Relaxed crystal structures

Sc3NiSn2 (Pnma), relaxed in r2SCAN:
{"group": "Pnma", "cell": {"a": 11.392, "b": 4.313, "c": 10.345}, "sites": [["Sc", "4c", 0.0564, 0.25, 0.1431], ["Sc", "4c", 0.2381, 0.25, 0.7982], ["Sc", "4c", 0.3569, 0.25, 0.0678], ["Ni", "4c", 0.1116, 0.25, 0.3995], ["Sn", "4c", 0.0006, 0.25, 0.6701], ["Sn", "4c", 0.321, 0.25, 0.5002]]}
